Relaxed structures from a DFT study of Br2 adsorbed on Si-terminated tetragonal MoSi2(112)

They can include metastable forms and reference structures, such as a clean host or a free molecule. Learned potentials proposed many of the starting structures, and made any amorphous part.

A slab (Br2Mo24Si60), relaxed in rev-vdW-DF2 with the first 48 atoms held:
86
Lattice="12.8556 0 0 -3.222 9.6417 0 0 0 25" pbc="T T F"
Si 3.178 3.18 6
Si 9.606 3.18 6
Si -0.039 6.394 6
Si 6.389 6.394 6
Si 3.172 9.608 6
Si 9.6 9.608 6
Si 5.609 2.397 6.673
Si 12.036 2.397 6.673
Si 2.392 5.611 6.673
Si 8.82 5.611 6.673
Si -0.825 8.825 6.673
Si 5.603 8.825 6.673
Mo 1.581 1.583 7.321
Mo 8.009 1.583 7.321
Mo 4.793 4.797 7.321
Mo 11.22 4.797 7.321
Mo 1.576 8.011 7.321
Mo 8.004 8.011 7.321
Si 3.982 0.769 7.968
Si 10.41 0.769 7.968
Si 0.765 3.983 7.968
Si 7.193 3.983 7.968
Si 3.977 7.197 7.968
Si 10.404 7.197 7.968
Si 3.196 3.199 8.641
Si 9.624 3.199 8.641
Si -0.02 6.413 8.641
Si 6.407 6.413 8.641
Si 3.191 9.627 8.641
Si 9.619 9.627 8.641
Mo 5.597 2.385 9.289
Mo 12.024 2.385 9.289
Mo 2.38 5.599 9.289
Mo 8.808 5.599 9.289
Mo -0.836 8.813 9.289
Mo 5.591 8.813 9.289
Si 1.57 1.571 9.937
Si 7.997 1.571 9.937
Si 4.781 4.785 9.937
Si 11.209 4.785 9.937
Si 1.564 7.999 9.937
Si 7.992 7.999 9.937
Si 4 0.787 10.609
Si 10.428 0.787 10.609
Si 0.784 4.001 10.609
Si 7.212 4.001 10.609
Si 3.995 7.215 10.609
Si 10.423 7.215 10.609
Mo 3.187 3.186 11.26
Mo 9.616 3.188 11.27
Mo -0.029 6.402 11.264
Mo 6.401 6.399 11.265
Mo 3.183 9.621 11.27
Mo 9.61 9.615 11.265
Si 5.598 2.418 11.819
Si 12.034 2.403 11.848
Si 2.397 5.614 11.849
Si 8.816 5.62 11.844
Si -0.828 8.832 11.844
Si 5.602 8.831 11.85
Si 1.594 1.565 12.726
Si 8.024 1.566 12.729
Si 11.244 4.783 12.715
Si 1.586 7.987 12.717
Si 8.022 7.993 12.723
Si 4.805 4.765 12.753
Mo 4.02 0.808 13.168
Mo 10.452 0.805 13.172
Mo 0.81 4.023 13.169
Mo 7.237 4.017 13.182
Mo -2.401 7.242 13.171
Mo 4.024 7.231 13.171
Si 3.223 3.133 13.867
Si 9.654 3.129 13.872
Si 6.441 6.348 13.86
Si 0.011 6.353 13.868
Si 3.217 9.527 13.865
Si 9.644 9.563 13.87
Si 5.899 2.173 14.279
Si -0.557 2.272 14.317
Si 2.644 5.488 14.325
Si 9.108 5.478 14.301
Si -0.567 8.709 14.309
Si 5.876 8.685 14.325
Br 6.451 3.168 16.274
Br 5.628 2.296 18.724

A slab (Br2Mo24Si60), relaxed in rev-vdW-DF2 with the first 48 atoms held:
86
Lattice="12.8556 0 0 -3.222 9.6417 0 0 0 25" pbc="T T F"
Si 3.178 3.18 6
Si 9.606 3.18 6
Si -0.039 6.394 6
Si 6.389 6.394 6
Si 3.172 9.608 6
Si 9.6 9.608 6
Si 5.609 2.397 6.673
Si 12.036 2.397 6.673
Si 2.392 5.611 6.673
Si 8.82 5.611 6.673
Si -0.825 8.825 6.673
Si 5.603 8.825 6.673
Mo 1.581 1.583 7.321
Mo 8.009 1.583 7.321
Mo 4.793 4.797 7.321
Mo 11.22 4.797 7.321
Mo 1.576 8.011 7.321
Mo 8.004 8.011 7.321
Si 3.982 0.769 7.968
Si 10.41 0.769 7.968
Si 0.765 3.983 7.968
Si 7.193 3.983 7.968
Si 3.977 7.197 7.968
Si 10.404 7.197 7.968
Si 3.196 3.199 8.641
Si 9.624 3.199 8.641
Si -0.02 6.413 8.641
Si 6.407 6.413 8.641
Si 3.191 9.627 8.641
Si 9.619 9.627 8.641
Mo 5.597 2.385 9.289
Mo 12.024 2.385 9.289
Mo 2.38 5.599 9.289
Mo 8.808 5.599 9.289
Mo -0.836 8.813 9.289
Mo 5.591 8.813 9.289
Si 1.57 1.571 9.937
Si 7.997 1.571 9.937
Si 4.781 4.785 9.937
Si 11.209 4.785 9.937
Si 1.564 7.999 9.937
Si 7.992 7.999 9.937
Si 4 0.787 10.609
Si 10.428 0.787 10.609
Si 0.784 4.001 10.609
Si 7.212 4.001 10.609
Si 3.995 7.215 10.609
Si 10.423 7.215 10.609
Mo 3.187 3.186 11.26
Mo 9.616 3.188 11.27
Mo -0.029 6.402 11.264
Mo 6.401 6.398 11.265
Mo 3.183 9.621 11.27
Mo 9.61 9.615 11.265
Si 5.598 2.418 11.82
Si 12.034 2.403 11.848
Si 2.397 5.614 11.849
Si 8.816 5.62 11.844
Si -0.828 8.832 11.844
Si 5.602 8.831 11.85
Si 1.594 1.565 12.726
Si 8.024 1.566 12.728
Si 11.244 4.783 12.715
Si 1.586 7.987 12.717
Si 8.022 7.993 12.723
Si 4.805 4.765 12.752
Mo 4.021 0.808 13.169
Mo 10.453 0.805 13.172
Mo 0.811 4.023 13.169
Mo 7.237 4.018 13.183
Mo -2.401 7.242 13.171
Mo 4.024 7.231 13.171
Si 3.223 3.132 13.867
Si 9.654 3.128 13.872
Si 6.441 6.348 13.859
Si 0.011 6.352 13.868
Si 3.218 9.526 13.865
Si 9.644 9.563 13.869
Si 5.9 2.173 14.279
Si -0.557 2.272 14.317
Si 2.645 5.487 14.325
Si 9.109 5.478 14.301
Si -0.566 8.708 14.309
Si 5.877 8.685 14.325
Br 6.456 3.183 16.271
Br 5.688 2.405 18.764

A slab (Br2Mo24Si60), relaxed in rev-vdW-DF2 with the first 48 atoms held:
86
Lattice="12.8556 0 0 -3.222 9.6417 0 0 0 25" pbc="T T F"
Si 3.178 3.18 6
Si 9.606 3.18 6
Si -0.039 6.394 6
Si 6.389 6.394 6
Si 3.172 9.608 6
Si 9.6 9.608 6
Si 5.609 2.397 6.673
Si 12.036 2.397 6.673
Si 2.392 5.611 6.673
Si 8.82 5.611 6.673
Si -0.825 8.825 6.673
Si 5.603 8.825 6.673
Mo 1.581 1.583 7.321
Mo 8.009 1.583 7.321
Mo 4.793 4.797 7.321
Mo 11.22 4.797 7.321
Mo 1.576 8.011 7.321
Mo 8.004 8.011 7.321
Si 3.982 0.769 7.968
Si 10.41 0.769 7.968
Si 0.765 3.983 7.968
Si 7.193 3.983 7.968
Si 3.977 7.197 7.968
Si 10.404 7.197 7.968
Si 3.196 3.199 8.641
Si 9.624 3.199 8.641
Si -0.02 6.413 8.641
Si 6.407 6.413 8.641
Si 3.191 9.627 8.641
Si 9.619 9.627 8.641
Mo 5.597 2.385 9.289
Mo 12.024 2.385 9.289
Mo 2.38 5.599 9.289
Mo 8.808 5.599 9.289
Mo -0.836 8.813 9.289
Mo 5.591 8.813 9.289
Si 1.57 1.571 9.937
Si 7.997 1.571 9.937
Si 4.781 4.785 9.937
Si 11.209 4.785 9.937
Si 1.564 7.999 9.937
Si 7.992 7.999 9.937
Si 4 0.787 10.609
Si 10.428 0.787 10.609
Si 0.784 4.001 10.609
Si 7.212 4.001 10.609
Si 3.995 7.215 10.609
Si 10.423 7.215 10.609
Mo 3.188 3.188 11.27
Mo 9.615 3.186 11.26
Mo -0.027 6.398 11.265
Mo 6.399 6.402 11.264
Mo 3.182 9.615 11.265
Mo 9.611 9.621 11.27
Si 5.607 2.403 11.848
Si 12.026 2.418 11.819
Si 2.388 5.62 11.844
Si 8.825 5.614 11.849
Si -0.825 8.831 11.85
Si 5.6 8.832 11.844
Si 1.596 1.566 12.729
Si 8.022 1.565 12.726
Si 4.816 4.783 12.715
Si 1.594 7.993 12.723
Si 8.014 7.987 12.717
Si 11.233 4.765 12.752
Mo 4.024 0.805 13.172
Mo 10.448 0.808 13.168
Mo 0.809 4.017 13.182
Mo 7.238 4.023 13.169
Mo -2.404 7.231 13.171
Mo 4.027 7.241 13.171
Si 3.226 3.128 13.872
Si 9.651 3.133 13.867
Si 0.013 6.348 13.86
Si 6.438 6.353 13.868
Si 9.645 9.527 13.865
Si 3.216 9.563 13.87
Si -0.528 2.173 14.279
Si 5.871 2.272 14.317
Si 2.681 5.478 14.301
Si 9.072 5.488 14.325
Si -0.552 8.685 14.325
Si 5.862 8.708 14.309
Br 0.028 3.167 16.274
Br -0.77 2.314 18.738

A slab (Br2Mo24Si60), relaxed in rev-vdW-DF2 with the first 48 atoms held:
86
Lattice="12.8556 0 0 -3.222 9.6417 0 0 0 25" pbc="T T F"
Si 3.178 3.18 6
Si 9.606 3.18 6
Si -0.039 6.394 6
Si 6.389 6.394 6
Si 3.172 9.608 6
Si 9.6 9.608 6
Si 5.609 2.397 6.673
Si 12.036 2.397 6.673
Si 2.392 5.611 6.673
Si 8.82 5.611 6.673
Si -0.825 8.825 6.673
Si 5.603 8.825 6.673
Mo 1.581 1.583 7.321
Mo 8.009 1.583 7.321
Mo 4.793 4.797 7.321
Mo 11.22 4.797 7.321
Mo 1.576 8.011 7.321
Mo 8.004 8.011 7.321
Si 3.982 0.769 7.968
Si 10.41 0.769 7.968
Si 0.765 3.983 7.968
Si 7.193 3.983 7.968
Si 3.977 7.197 7.968
Si 10.404 7.197 7.968
Si 3.196 3.199 8.641
Si 9.624 3.199 8.641
Si -0.02 6.413 8.641
Si 6.407 6.413 8.641
Si 3.191 9.627 8.641
Si 9.619 9.627 8.641
Mo 5.597 2.385 9.289
Mo 12.024 2.385 9.289
Mo 2.38 5.599 9.289
Mo 8.808 5.599 9.289
Mo -0.836 8.813 9.289
Mo 5.591 8.813 9.289
Si 1.57 1.571 9.937
Si 7.997 1.571 9.937
Si 4.781 4.785 9.937
Si 11.209 4.785 9.937
Si 1.564 7.999 9.937
Si 7.992 7.999 9.937
Si 4 0.787 10.609
Si 10.428 0.787 10.609
Si 0.784 4.001 10.609
Si 7.212 4.001 10.609
Si 3.995 7.215 10.609
Si 10.423 7.215 10.609
Mo 3.187 3.186 11.26
Mo 9.616 3.188 11.27
Mo -0.029 6.402 11.264
Mo 6.401 6.398 11.265
Mo 3.183 9.621 11.27
Mo 9.61 9.615 11.265
Si 5.598 2.418 11.819
Si 12.034 2.403 11.848
Si 2.397 5.614 11.849
Si 8.816 5.62 11.844
Si -0.828 8.832 11.844
Si 5.602 8.831 11.85
Si 1.594 1.565 12.726
Si 8.024 1.566 12.729
Si 11.244 4.783 12.715
Si 1.586 7.987 12.717
Si 8.022 7.993 12.723
Si 4.805 4.765 12.752
Mo 4.021 0.808 13.169
Mo 10.452 0.805 13.172
Mo 0.811 4.023 13.169
Mo 7.237 4.018 13.183
Mo -2.401 7.242 13.171
Mo 4.024 7.231 13.171
Si 3.223 3.133 13.867
Si 9.654 3.128 13.872
Si 6.441 6.348 13.86
Si 0.011 6.353 13.869
Si 3.218 9.526 13.865
Si 9.644 9.563 13.869
Si 5.9 2.172 14.279
Si -0.557 2.272 14.317
Si 2.644 5.488 14.326
Si 9.11 5.478 14.301
Si -0.566 8.708 14.309
Si 5.877 8.685 14.325
Br 6.468 3.173 16.271
Br 5.716 2.348 18.754
